Relaxed structures: Pmmm KAuO2(011) on I-42d CuInSe2(101)

2 cells of KAuO2(011) on 1 of CuInSe2(101), with [100] along [010]; the film is strained by −4.4% and −4.5% in the plane and +5.1% along its normal. The learned potential PET-MAD placed the film on the substrate, for up to three pairs of terminations. DFT then relaxed up to 6 Å on each side of the interface, with the rest of the substrate held and the rest of the film rigid, and the same atoms of each slab alone.

The interface (16 Au, 10 Cu, 10 In, 16 K, 32 O and 20 Se atoms), relaxed in r2SCAN+rVV10:
104
Lattice="5.7861 0 0 2.893 6.4874 0 0 0 64" pbc="T T F"
Se 1.609 2.059 6.792
Cu 5.787 0.679 7.566
Cu 6.081 3.376 8.16
Se 7.09 5.729 8.34
In 2.775 1.387 8.984
Se 4.431 3.284 9.798
In 2.871 5.309 10.388
Se 1.455 0.802 11.19
Cu 5.786 2.654 11.682
Se 7.058 4.598 12.329
Cu 2.893 0.055 12.977
Se 4.34 1.922 13.468
In 2.893 3.944 14.271
Se 4.514 5.888 14.919
In 5.786 1.345 15.566
Se 7.233 3.368 16.37
Cu 5.786 5.234 16.861
Se 4.165 0.691 17.508
Cu 2.893 2.635 18.155
Se 4.34 4.502 18.646
In 5.786 0.037 19.45
Se 1.621 1.981 20.098
In 5.786 3.926 20.745
Se 7.233 5.948 21.549
Cu 2.893 1.327 22.04
Se 4.165 3.271 22.687
Cu 2.893 5.216 23.334
Se 1.446 0.595 23.825
In 5.786 2.617 24.629
Se 7.407 4.561 25.276
In 2.893 0.018 25.924
Se 4.322 2.054 26.721
Cu 2.811 3.862 27.269
Se 4.114 5.838 27.794
Cu 5.774 1.305 28.483
Se 1.423 3.142 29.111
In 5.757 5.252 29.707
Se 4.523 0.631 30.414
In 3.042 2.607 31.127
Se 4.297 4.766 31.769
O 2.585 1.928 33.196
K 7.091 5.938 33.344
O 5.489 1.566 33.793
Au 6.92 2.836 34.294
Au 4.034 2.798 34.355
K 4.223 6.161 34.706
O 2.583 4.082 34.882
O 5.492 3.718 35.357
O 2.87 0.182 36.737
O 5.772 0.094 36.88
K 7.186 4.474 37.39
Au 1.427 1.238 37.628
Au 4.32 1.236 37.608
K 4.314 4.485 37.685
O 2.875 2.388 38.366
O 5.763 2.305 38.481
O 2.865 5.049 39.851
O 5.758 5.049 39.851
K 1.419 2.863 40.719
K 4.311 2.863 40.719
Au 4.311 6.106 40.719
Au 7.204 6.106 40.719
O 2.865 0.675 41.588
O 5.757 0.675 41.588
O 2.865 3.305 43.014
O 5.758 3.305 43.014
K 1.419 1.12 43.882
K 4.311 1.12 43.882
Au 4.311 4.363 43.882
Au 7.204 4.363 43.882
O 2.865 5.419 44.751
O 5.757 5.419 44.751
O 2.865 1.562 46.176
O 5.758 1.562 46.176
Au 1.418 2.62 47.044
Au 4.311 2.62 47.044
K 4.311 5.864 47.045
K 7.204 5.864 47.045
O 2.865 3.676 47.914
O 5.758 3.676 47.914
O 2.865 6.306 49.339
O 5.758 6.306 49.339
Au 1.418 0.877 50.207
Au 4.311 0.877 50.207
K 4.311 4.121 50.208
K 7.204 4.121 50.208
O 2.865 1.933 51.076
O 5.758 1.933 51.076
O 2.865 4.616 52.484
O 5.758 4.616 52.484
Au 4.311 5.719 53.296
Au 7.203 5.719 53.296
K 1.419 2.478 53.356
K 4.312 2.478 53.356
O 2.864 0.319 54.126
O 5.757 0.319 54.126
O 2.866 2.862 55.763
O 5.759 2.862 55.763
K 1.422 0.733 56.399
K 4.315 0.733 56.399
Au 4.312 4.037 56.495
Au 7.205 4.037 56.495
O 2.867 5.195 57.206
O 5.76 5.195 57.206

The strained slab of Pmmm KAuO2(011) alone (16 Au, 16 K and 32 O atoms), relaxed in r2SCAN+rVV10:
64
Lattice="5.7861 0 0 2.893 6.4874 0 0 0 38.4" pbc="T T F"
O 2.865 1.737 7.488
O 5.758 1.737 7.488
Au 1.418 2.886 8.199
Au 4.311 2.886 8.199
K 4.311 6.191 8.233
K 7.205 6.191 8.233
O 2.865 4.067 8.921
O 5.758 4.067 8.921
O 2.864 0.143 10.518
O 5.757 0.143 10.518
Au 1.417 1.236 11.344
Au 4.31 1.236 11.344
K 4.311 4.472 11.289
K 7.204 4.472 11.289
O 2.864 2.331 12.17
O 5.757 2.331 12.17
O 2.864 5.022 13.583
O 5.757 5.022 13.583
K 1.417 2.837 14.451
K 4.31 2.837 14.451
Au 4.31 6.08 14.45
Au 7.203 6.08 14.45
O 2.863 0.648 15.32
O 5.756 0.648 15.32
O 2.864 3.279 16.745
O 5.757 3.279 16.745
K 1.417 1.093 17.614
K 4.31 1.093 17.614
Au 4.31 4.337 17.613
Au 7.203 4.337 17.613
O 2.863 5.393 18.483
O 5.756 5.393 18.483
O 2.864 1.536 19.908
O 5.757 1.536 19.908
Au 1.417 2.593 20.776
Au 4.31 2.593 20.776
K 4.31 5.838 20.776
K 7.203 5.838 20.776
O 2.863 3.649 21.645
O 5.756 3.649 21.645
O 2.864 6.28 23.071
O 5.757 6.28 23.071
Au 1.417 0.85 23.939
Au 4.31 0.85 23.939
K 4.31 4.094 23.939
K 7.203 4.094 23.939
O 2.863 1.906 24.808
O 5.756 1.906 24.808
O 2.863 4.589 26.216
O 5.756 4.589 26.216
Au 4.309 5.692 27.027
Au 7.202 5.692 27.027
K 1.418 2.452 27.088
K 4.311 2.452 27.088
O 2.863 0.292 27.858
O 5.756 0.292 27.858
O 2.865 2.836 29.495
O 5.758 2.836 29.495
K 1.421 0.706 30.13
K 4.314 0.706 30.13
Au 4.311 4.01 30.227
Au 7.204 4.01 30.227
O 2.865 5.169 30.938
O 5.758 5.169 30.938

The interface (16 Au, 10 Cu, 10 In, 16 K, 32 O and 20 Se atoms), relaxed in r2SCAN+rVV10:
104
Lattice="5.7861 0 0 2.893 6.4874 0 0 0 64" pbc="T T F"
Se 7.171 5.8 6.775
Se 4.601 3.359 7.943
In 3.33 1.174 8.151
In 2.916 5.156 8.718
Se 1.32 0.78 9.679
Cu 5.642 2.715 10
Se 7.078 4.567 10.713
Cu 2.911 0.029 11.342
Se 4.328 1.921 11.87
In 2.893 3.944 12.664
Se 4.514 5.888 13.312
In 5.786 1.345 13.959
Se 7.233 3.368 14.763
Cu 5.786 5.234 15.254
Se 4.165 0.691 15.901
Cu 2.893 2.635 16.548
Se 4.34 4.502 17.039
In 5.786 0.037 17.843
Se 1.621 1.981 18.49
In 5.786 3.926 19.138
Se 7.233 5.948 19.942
Cu 2.893 1.327 20.433
Se 4.165 3.271 21.08
Cu 2.893 5.216 21.727
Se 1.446 0.595 22.218
In 5.786 2.617 23.022
Se 7.407 4.561 23.669
In 2.893 0.018 24.317
Se 4.34 2.041 25.12
Cu 2.893 3.907 25.611
Se 4.165 5.852 26.259
Cu 5.775 1.298 26.913
Se 1.441 3.165 27.371
In 5.781 5.163 28.188
Se 4.457 0.671 28.829
In 2.809 2.607 29.522
Cu 0.453 0.269 30.28
Se 4.329 4.615 30.284
Se 1.477 1.897 31.594
Cu 5.933 3.803 31.801
K 4.421 0.708 33.204
O 5.833 4.912 33.447
O 2.925 5.134 33.847
Au 4.366 3.869 34.376
Au 7.267 3.904 34.45
K 1.608 0.541 34.755
O 5.804 2.611 34.943
O 2.941 2.838 35.289
O 3.131 0.001 36.795
O 0.25 0.069 36.908
K 4.565 2.171 37.444
Au 7.476 5.417 37.638
K 1.69 2.173 37.703
Au 4.583 5.414 37.66
O 6.033 4.265 38.399
O 3.131 4.328 38.489
O 3.131 1.603 39.874
O 6.024 1.603 39.874
Au 1.683 0.546 40.742
Au 4.576 0.546 40.742
K 4.577 3.789 40.742
K 7.47 3.789 40.742
O 3.13 5.977 41.611
O 6.023 5.977 41.611
O 3.131 3.346 43.036
O 6.024 3.346 43.036
Au 1.683 2.289 43.904
Au 4.576 2.289 43.904
K 4.577 5.532 43.905
K 7.47 5.532 43.905
O 3.13 1.233 44.774
O 6.023 1.233 44.774
O 3.131 5.09 46.199
O 6.024 5.09 46.199
K 1.684 0.788 47.068
K 4.577 0.788 47.068
Au 4.576 4.032 47.067
Au 7.469 4.032 47.067
O 3.13 2.976 47.936
O 6.023 2.976 47.936
O 0.238 0.345 49.362
O 3.131 0.345 49.362
K 1.684 2.531 50.23
K 4.577 2.531 50.23
Au 4.576 5.775 50.23
Au 7.469 5.775 50.23
O 3.13 4.719 51.099
O 6.023 4.719 51.099
O 3.13 2.036 52.507
O 6.023 2.036 52.507
Au 1.683 0.933 53.318
Au 4.576 0.933 53.318
K 4.578 4.174 53.379
K 7.471 4.174 53.379
O 3.13 6.333 54.149
O 6.023 6.333 54.149
O 3.132 3.79 55.786
O 6.025 3.79 55.786
K 4.581 5.919 56.422
K 7.474 5.919 56.422
Au 1.685 2.615 56.518
Au 4.578 2.615 56.518
O 3.132 1.457 57.229
O 6.025 1.457 57.229
